Relaxed structures: amorphous Si81Al12Zr7 oxynitride with 66% N

A learned potential made each cell by melting and quenching, and DFT then relaxed it at 0 K.

A cell of the glass, with its volume free (Al5N39O21Si33Zr3), relaxed in r2SCAN+rVV10:
101
Lattice="10.5674 0 0 0 10.5674 0 0 0 10.5674" pbc="T T T"
N 2.17 7.148 0.085
Si 1.439 8.653 0.175
Zr 7.415 0.826 0.366
Si 5.766 5.294 0.352
Si 4.115 10.006 0.419
N 9.474 0.186 0.882
O 5.638 3.727 0.88
Si 3.647 7.007 0.903
Si 2.422 1.936 1.029
N 8.663 4.923 1.068
N 1.176 5 1.103
O 3.134 3.367 1.244
N 4.262 8.543 1.395
N 3.598 0.74 1.503
Si 10.234 4.412 1.476
O 1.108 9.359 1.632
O 6.249 5.956 1.739
Si 0.201 0.128 1.936
N 1.079 1.648 2.126
Si 2.518 4.627 2.064
O 3.466 5.938 2.138
N 6.762 1.305 2.203
Si 6.065 2.86 2.224
Si 7.566 5.268 2.389
O 6.749 8.454 2.563
Si 5.156 8.683 2.889
N 7.285 3.713 3.064
Si 4.015 0.963 3.182
O 4.727 2.531 3.221
N 10.253 4.995 3.347
N 2.253 4.084 3.615
N 5.149 10.305 3.607
O 0.173 0.035 3.652
Si 6.74 0.489 3.709
N 7.796 6.341 3.702
O 9.535 8.069 3.671
Si 7.796 8.346 3.84
Si 1.14 1.491 3.86
O 7.954 10.016 3.949
N 4.684 7.531 3.994
Si 9.447 6.336 4.078
N 2.775 1.218 4.369
Si 0.802 4.245 4.47
Si 7.194 3.298 4.739
Al 0.2 9.182 4.841
N 0.29 2.604 4.884
N 6.866 1.604 5.009
Zr 3.768 3.866 5.029
N 5.779 4.169 5.108
Si 3.429 7.509 5.119
N 1.659 7.79 5.098
Zr 5.968 6.171 5.228
O 3.82 5.887 5.586
N 7.173 8.051 5.573
N 9.691 6.574 5.725
N 8.46 3.735 5.898
N 1.238 5.007 5.959
Si 0.794 6.643 6.161
N 1.104 10.461 6.176
Al 2.494 1.159 6.252
Si 9.811 2.679 6.337
N 3.872 8.621 6.349
N 9.578 9.183 6.322
Si 8.68 7.795 6.495
O 2.946 2.896 6.635
Al 5.676 8.869 6.629
Si 7.259 1.285 6.672
N 8.996 1.222 6.775
Al 2.113 8.889 6.838
Si 10.168 -0.001 7.056
N 6.66 5.603 7.199
Si 7.489 4.115 7.33
O 6.389 10.506 7.257
O 6.725 2.619 7.499
Al 1.748 4.033 7.456
N 0.997 7.507 7.631
N 0.31 2.916 7.71
O 2.958 0.435 7.796
N 8.655 7.29 8.147
N 6.109 8.152 8.319
Si 7.029 6.708 8.452
O 8.519 4.255 8.593
N 0.174 0.406 8.804
Si 10.259 7.34 8.761
Si 6.524 9.665 8.925
O 2.197 4.8 8.957
Si 2.032 0.398 9.108
Si 0.333 2.321 9.324
N 8.095 10.095 9.308
O 10.508 5.948 9.565
O 6.863 5.761 9.816
N 10.494 8.561 9.947
Si 9.641 10.018 9.91
N 1.879 1.851 9.974
N 2.635 9.71 10.05
Si 1.45 5.665 10.094
N 5.573 10.389 10.146
Si 8.58 3.873 10.173
O 7.527 2.643 10.287
O 4.455 6.053 10.411
N 10.112 3.216 10.548

A cell of the glass, with its volume free (Al5N41O20Si34Zr3), relaxed in r2SCAN+rVV10:
103
Lattice="10.5106 0 0 0 10.5106 0 0 0 10.5106" pbc="T T T"
O 4.583 4.697 0.028
N 6.603 9.516 0.279
Si 5.435 0.331 0.593
Si 2.657 10.005 0.575
N 0.656 7.397 0.841
Si 0.746 2.696 0.872
Si 9.021 4.653 0.944
O 5.984 1.852 1.042
O 9.123 8.833 0.951
N 7.81 3.478 1.273
N 0.157 4.261 1.346
N 5.473 7.109 1.332
N 3.135 8.526 1.286
O 2.274 3.112 1.387
Si 4.507 5.5 1.398
N 8.511 6.165 1.443
Si 7.808 9.609 1.53
Si 9.645 7.412 1.624
O 10.471 1.563 1.729
N 2.829 5.829 1.666
O 2.218 0.431 1.81
Si 2.051 7.363 1.886
Si 1.75 4.535 2.05
Si 4.627 8.547 2.123
O 5.02 10.154 2.062
Si 6.436 3.075 2.191
N 5.329 4.446 2.545
Al 7.099 6.702 2.519
N 8.243 0.257 2.646
Si 0.902 0.728 2.737
O 7.375 8.446 2.676
O 9.717 7.472 3.263
N 0.392 9.832 3.467
N 6.673 2.36 3.719
N 1.887 7.495 3.67
O 4.596 8.328 3.699
N 1.725 4.633 3.769
N 1.491 1.843 3.878
Si 7.758 1.075 4.035
Zr 9.013 9.159 3.995
Si 5.375 5.167 4.205
N 6.7 6.184 4.184
O 3.981 5.97 4.387
Si 2.388 6.056 4.533
Si 1.378 8.939 4.52
Si 1.185 3.301 4.666
N 4.406 1.325 4.785
Si 2.757 1.305 4.886
N 6.916 10.25 4.948
N 9.063 1.43 5.033
Si 5.62 2.432 5.09
Zr 4.814 9.712 5.052
N 2.588 10.11 5.137
N 5.359 4.064 5.513
N 10.373 3.825 5.61
Al 7.171 6.737 5.837
O 2.328 2.708 5.879
N 8.53 8.14 5.971
N 0.667 8.699 6.109
Si 9.3 2.557 6.18
N 1.943 5.919 6.203
Si 7.332 9.293 6.315
N 5.966 8.256 6.508
N 6.48 2.203 6.593
Si 0.507 5.088 6.696
Si 6.445 3.976 6.908
N 7.473 5.328 6.9
Al 2.099 9.64 6.896
Si 9.936 7.908 6.984
O 10 6.277 7.103
N 3.305 8.234 7.202
N 4.85 10.488 7.505
Si 6.372 0.862 7.638
Si 2.698 6.667 7.636
Al 2.23 2.831 7.676
Si 4.834 8.709 7.727
N 7.648 10.227 7.677
N 8.986 2.69 7.814
O 10.285 0.337 8.007
N 2.279 0.806 7.955
N 0.974 4.143 8.026
O 3.787 5.548 8.201
N 3.791 2.791 8.576
Si 3.91 1.059 8.678
N 6.23 4.062 8.674
Al 7.618 5.41 8.743
N 9.752 8.481 8.68
Si 8.981 10.13 8.73
Si 10.156 3.446 8.803
O 1.595 7.113 8.81
Si 4.555 4.269 8.984
Si 0.95 0.674 9.059
O 6.07 1.329 9.18
O 4.967 8.162 9.241
O 7.175 6.886 9.578
N 9 4.403 9.705
Si 0.659 8.147 9.719
N 0.573 2.221 9.759
Zr 7.621 2.495 9.912
O 8.618 0.637 9.968
N 1.332 9.764 9.994
N 3.942 0.304 10.242
Si 6.158 7.878 10.299

A cell of the glass, with its volume free (Al5N39O21Si33Zr3), relaxed in r2SCAN+rVV10:
101
Lattice="10.5336 0 0 0 10.5336 0 0 0 10.5336" pbc="T T T"
N 3.283 3.205 0.016
N 6.326 1.835 0.065
N 3.888 0.3 0.19
O 5.081 7.566 0.198
Si 2.074 5.978 0.269
Si 10.43 1.127 0.358
N 0.999 10.312 0.618
N 1.598 7.476 0.994
Si 5.178 1.108 1.11
Si 2.519 0.225 1.254
N 3.399 5.368 1.342
N 7.302 8.272 1.387
Si 8.989 8.564 1.483
Zr 8.054 1.423 1.665
Al 4.73 6.637 1.739
O 2.115 1.686 1.817
N 10.056 1.999 1.774
O 6.094 0.007 1.991
Al 3.122 3.381 2.133
O 6.113 5.687 2.179
N 4.568 2.124 2.328
O 8.981 10.012 2.313
O 0.583 5.638 2.493
Si 0.876 7.236 2.55
O 9.907 7.833 2.626
Si 6.219 8.971 2.557
O 2.875 9.934 2.59
N 4.746 8.133 2.818
Si 0.819 1.899 2.881
N 6.883 3.262 3.416
N 1.558 3.366 3.358
Si 6.123 4.794 3.477
Si 3.401 8.787 3.606
N 8.372 1.321 3.696
Si 0.415 4.529 3.675
Si 5.263 2.542 3.798
Si 9.429 0.063 3.888
N 0.537 0.502 3.872
N 1.901 7.814 3.862
O 9.469 3.918 3.956
N 4.52 4.107 4.021
O 6.971 9.033 3.953
Si 8.276 2.835 4.365
O 0.745 5.58 4.938
O 3.596 6.34 4.879
N 6.296 5.552 5.002
N 5.178 1.606 5.227
Si 2.025 6.66 5.191
N 3.655 9.634 5.172
Al 1.589 10.344 5.214
Si 4.628 5.183 5.399
Si 7.621 8.856 5.405
N 9.028 9.812 5.369
O 8.123 7.338 5.654
Si 3.819 0.83 5.894
N 2.257 1.407 5.859
N 7.996 2.625 6.006
Si 7.558 5.891 6.064
O 9.007 5.08 6.354
O 0.869 9.361 6.451
Al 6.417 1.854 6.556
Si 4.701 9.188 6.634
N 6.444 9.321 6.558
O 0.483 3.637 6.84
Al 0.276 5.424 6.855
N 1.821 6.513 6.861
Si 9.952 9.939 6.854
Si 1.239 2.195 7.007
N 4.337 5.122 7.087
N 10.297 1.142 7.216
Si 8.865 2.078 7.375
N 4.284 0.174 7.485
N 7.014 5.453 7.608
N 4.167 7.897 7.57
Si 3.275 6.396 7.728
N 7.505 0.993 7.965
N 5.727 2.855 8.016
N 8.899 9.053 7.974
Si 8.562 4.919 8.106
Si 7.272 9.788 8.083
Si 5.634 4.633 8.162
N 2.352 2.608 8.271
N 9.773 6.11 8.434
N 8.475 3.26 8.668
Zr 4.081 1.772 8.965
Si 9.134 7.599 9.019
Si 7.026 2.303 9.128
O 1.969 8.759 9.28
N 6.226 9.358 9.347
N 3.113 6.062 9.419
Zr 4.011 8.818 9.398
O 7.661 7.126 9.57
Si 1.745 3.274 9.761
N 5.609 4.814 9.81
O 0.563 2.198 9.912
O 1.104 4.704 10.345
Si 4.08 4.759 10.328
Si 6.63 8.07 10.356
O 8.932 0.691 10.453
N 9.788 8.321 10.481
Si 0.924 8.737 10.511

A cell of the glass, with its volume free (Al5N41O20Si34Zr3), relaxed in r2SCAN+rVV10:
103
Lattice="10.6878 0 0 0 10.6878 0 0 0 10.6878" pbc="T T T"
N 2.978 1.382 0.194
Al 7.157 7.137 0.447
Si 9.05 9.771 0.506
O 8.893 5.33 0.588
Si 6.077 3.39 0.692
O 3.778 9.571 0.69
O 8.603 0.602 0.801
Si 0.587 7.948 1.001
N 10.676 9.585 1.037
N 7.994 8.687 1.099
O 6.278 1.808 1.194
Al 10.229 2.944 1.175
O 0.448 1.47 1.677
Si 2.225 1.507 1.681
N 4.092 5.99 1.67
Si 7.72 1.429 1.89
O 10.256 7.046 1.876
N 1.969 7.934 1.921
N 0.365 4.417 1.982
Si 9.786 5.526 1.965
N 8.606 2.851 2.06
Si 3.024 9.298 2.071
N 6.27 4.271 2.167
N 6.675 6.894 2.216
O 2.411 2.933 2.421
Si 0.406 10.573 2.43
N 2.133 0.003 2.535
Si 5.552 5.762 2.631
Si 3.055 6.904 2.712
Si 7.491 8.302 2.662
O 6.388 9.463 2.955
Si 7.718 3.908 3.061
Si 1.53 4.136 3.178
N 8.739 5.249 3.3
N 3.877 8.376 3.293
O 7.748 0.798 3.423
N 2.375 5.648 3.779
N 10.203 10.305 3.834
N 8.553 7.949 3.974
Si 5.171 9.234 3.959
O 4.673 0.063 4.322
O 3.847 3.477 4.389
N 5.081 5.973 4.4
Si 8.924 0.468 4.51
O 7.223 3.473 4.541
Si 8.54 6.354 4.543
N 0.997 3.639 4.761
Si 3.714 5.014 4.766
N 5.895 8.565 5.386
N 9.341 1.82 5.465
Zr 9.932 8.601 5.465
Al 2.874 2.765 5.674
N 9.898 6.255 5.674
Si 5.809 6.889 5.704
Si 0.226 2.425 5.792
O 8.249 10.026 5.756
Si 4.385 0.279 5.902
Al 7.824 2.711 5.922
N 7.392 6.224 5.929
N 1.587 1.434 5.957
Zr 0.973 5.207 6.236
N 3.165 9.797 6.32
N 3.147 4.881 6.443
N 4.139 1.839 6.5
Si 6.78 9.541 6.51
N 0.369 9.783 6.674
Si 1.767 0.014 6.808
N 5.863 0.191 6.819
Si 8.737 6.23 7.065
N 0.207 3.456 7.16
N 4.689 7.068 7.183
N 6.865 2.658 7.44
Si 3.359 8.451 7.376
Si 5.454 1.7 7.538
N 9.351 7.827 7.529
N 1.882 7.572 7.593
Si 4.048 5.515 7.761
O 5.421 4.711 8.028
N 6.826 8.66 8.04
N 8.385 4.972 8.22
Si 6.871 4.061 8.397
O 0.806 5.346 8.479
Zr 0.396 9.061 8.57
O 1.905 10.558 8.591
Si 0.679 3.661 8.783
Si 5.397 7.916 8.782
Si 8.303 8.321 8.754
N 4.124 9.032 8.795
O 4.687 1.717 9.037
Si 1.76 6.602 9.022
O 2.243 3.206 9.096
N 3.263 5.849 9.298
O 9.134 9.598 9.496
O 8.226 7.129 9.761
Si 3.574 2.653 9.94
Si 8.789 4.411 9.909
Al 3.407 10.43 9.889
N 10.196 3.399 10.002
N 7.183 3.763 10.063
N 5.611 6.818 10.095
N 0.875 7.554 10.068
Si 4.364 5.693 10.649
N 4.558 3.89 10.663

A cell of the glass, with its volume free (Al5N39O21Si33Zr3), relaxed in r2SCAN+rVV10:
101
Lattice="10.4406 0 0 0 10.4406 0 0 0 10.4406" pbc="T T T"
N 2.255 0.045 0.101
Si 8.464 1.556 0.082
N 6.563 4.374 0.212
Al 3.161 1.743 0.34
N 4.023 5.234 0.527
N 10.061 0.965 0.608
O 5.217 1.737 0.561
N 9.557 4.267 0.652
O 5.94 7.086 0.672
Al 10.431 5.877 0.883
N 3.344 8.216 0.895
Si 6.146 3.05 1.221
O 8.929 6.885 1.271
N 7.771 2.414 1.467
Si 2.335 9.434 1.544
Si 4.762 7.646 1.709
O 0.721 9.123 1.766
O 8.559 9.447 1.861
Si 10.052 10.311 1.915
N 2.887 2.004 2.064
Si 9.042 3.515 2.103
Si 4.005 4.888 2.262
O 5.59 8.921 2.336
O 5.151 3.663 2.36
O 0.219 6.101 2.697
N 2.444 4.573 2.946
Si 9.006 6.436 2.878
N 10.415 2.819 2.978
Si 1.801 2.961 2.964
N 4.598 6.384 2.956
N 8.377 4.833 3.122
N 2.832 9.926 3.117
Si 3.385 1.117 3.438
N 9.747 0.133 3.584
Si 8.465 9.374 3.555
Si 5.481 9.607 3.815
N 5.054 0.875 3.922
N 8.699 7.719 3.943
Al 1.435 5.789 3.999
Si 9.62 1.742 4.145
N 7.955 2.298 4.112
N 7.107 10.001 4.259
N 2.265 2.034 4.377
Si 7.791 3.967 4.482
N 2.425 7.224 4.497
Si 2.788 8.895 4.523
Si 4.151 6.889 4.581
Si 6.682 1.205 4.65
O 6.235 4.298 4.696
N 4.508 8.58 4.767
O 1.172 4.072 5.408
O 10.39 6.128 5.396
O 2.017 9.801 5.632
Si 1.358 2.393 5.715
Al 9.206 7.399 5.671
N 10.152 1.906 5.758
O 8.771 4.228 5.796
N 4.564 5.946 6.004
Si 5.424 4.454 6.093
Si 10.285 4.676 6.189
N 6.741 1.496 6.322
O 4.549 3.126 6.445
O 7.645 6.918 6.659
N 9.251 8.9 6.826
O 6.3 9.243 6.82
Si 2.442 0.189 6.984
N 4.15 0.359 6.954
Si 5.211 1.736 7.045
O 2.048 1.794 7.034
O 6.68 4.477 7.139
Si 7.638 8.516 7.299
Zr 8.744 1.719 7.397
Si 4.132 6.494 7.668
O 0.672 7.219 7.713
Si 4.898 9.413 7.675
N 0.236 4.546 7.804
Si 7.098 5.834 7.944
N 3.803 8.135 7.872
Si 0.153 8.739 7.983
N 1.549 9.763 8.193
N 2.894 5.505 8.29
Si 1.207 5.857 8.387
N 10.357 1.297 8.559
O 5.616 1.946 8.612
N 5.528 6.112 8.623
O 7.28 8.227 8.809
N 8.304 5.766 9.071
N 8.482 2.828 9.252
Zr 0.332 3.171 9.43
N 4.937 9.882 9.351
Si 0.622 0.107 9.636
Al 3.315 9.021 9.59
N 10.026 9.044 9.583
Si 5.871 0.757 9.725
N 2.367 3.136 9.922
Si 2.767 4.803 9.909
N 7.492 0.294 9.963
Si 8.15 4.376 9.966
N 1.247 5.689 10.093
Si 5.544 5.702 10.276
Zr 8.239 8.505 10.433

A cell of the glass, with its volume free (Al5N39O19Si33Zr2), relaxed in r2SCAN+rVV10:
98
Lattice="10.4291 0 0 0 10.4291 0 0 0 10.4291" pbc="T T T"
N 2.303 0.329 0.18
Si 5.019 2.924 0.322
N 7.731 7.274 0.377
Si 1.08 7.668 0.359
Al 6.06 8.14 0.395
Si 9.718 10.285 0.421
N 10.198 8.684 0.512
N 6.255 4.095 0.622
N 4.863 6.711 0.6
Al 7.993 3.481 0.922
N 0.158 6.271 0.858
O 9.776 3.909 0.969
N 1.85 3.096 1.159
Si 9.199 7.451 1.188
N 10.374 1.1 1.441
Si 1.616 1.42 1.427
N 2.359 8.098 1.368
Si 2.967 9.749 1.388
N 8.235 10.231 1.451
Si 3.905 7.465 1.704
N 4.611 9.108 1.732
O 4.325 2.561 1.763
Si 9.028 1.052 2.445
Zr 0.885 4.554 2.441
N 2.434 0.421 2.598
O 6.032 0.979 2.673
N 8.125 2.524 2.794
N 9.038 7.815 2.825
N 3.194 4.884 3.004
Si 8.181 9.271 2.993
N 9.158 5.153 3.106
Si 4.167 3.392 3.164
Al 5.302 9.969 3.289
Si 6.596 2.033 3.743
Si 3.984 6.204 3.74
N 6.679 8.827 3.725
N 9.148 0.049 3.81
Si 9.028 3.67 3.838
N 0.241 3.193 3.876
N 5.669 3.448 3.999
Si 9.234 6.581 3.975
O 5.511 6.058 4.228
Si 2.429 0.003 4.251
O 1.856 8.907 4.307
N 3.014 2.964 4.381
O 0.464 6.587 4.378
N 4.082 0.071 4.695
Si 1.385 2.609 4.984
N 1.215 0.885 5.101
N 3.109 6.823 5.056
Si 1.536 7.561 5.144
Si 10.105 0.071 5.236
N 6.571 1.127 5.241
O 8.169 3.711 5.194
N 8.153 6.821 5.314
Si 6.894 8.102 5.267
Zr 6.552 4.787 5.564
O 10.195 8.964 5.782
Si 4.959 0.843 5.923
Al 3.475 3.542 6.203
O 9.223 0.969 6.273
Si 7.666 0.485 6.409
N 1.63 3.483 6.444
Si 4.16 6.677 6.396
N 5.665 7.531 6.354
N 7.575 9.24 6.353
O 4.417 5.038 6.513
Al 8.94 8.059 6.663
N 4.613 2.272 6.8
O 1.304 7.449 6.768
O 4.91 10.159 7.272
N 6.896 3.808 7.614
O 9.672 3.169 7.728
Si 5.181 8.537 7.706
N 3.71 7.645 7.755
N 6.996 1.067 7.87
Si 5.919 2.474 7.922
Si 0.833 3.339 7.94
Si 2.119 8.157 7.981
O 1.967 9.784 8.062
O 8.594 7.412 8.206
Si 8.316 3.551 8.568
N 1.798 2.186 8.828
Si 5.895 0.276 8.867
O 6.219 6.063 9.018
Si 1.488 0.528 9.118
N 1.111 4.527 9.222
N 5.819 9.065 9.245
O 10.28 0.293 9.349
N 8.739 5.069 9.336
Si 7.815 6.497 9.266
O 1.562 7.447 9.292
N 5.3 1.728 9.543
O 8.166 2.56 9.856
N 3.973 4.106 9.927
Si 2.323 3.503 9.97
Si 10.199 4.963 10.181
Si 5.308 5.29 10.221
